Relaxed structures from a DFT study of the gas-phase abstraction PtCl2(CO)2 + SiH3 → PtCl(CO)2 + SiH3Cl

They can include metastable forms and fragments. Learned potentials proposed many of the starting structures.

The reactants' complex (2 C, 2 Cl, 3 H, 2 O, 1 Pt and 1 Si atoms, doublet), relaxed in ωB97X-D3(BJ):
11
pbc="F F F"
Pt 0.161 0.386 -0.441
C -1.139 -0.773 -1.211
O -1.929 -1.463 -1.636
C 0.063 2.115 -1.802
O 0.057 3.082 -2.374
Cl 2.039 1.318 0.498
Cl -1.565 1.258 1.042
Si 0.525 -1.223 1.243
H -0.629 -2.159 1.273
H 1.74 -1.984 0.861
H 0.677 -0.556 2.547
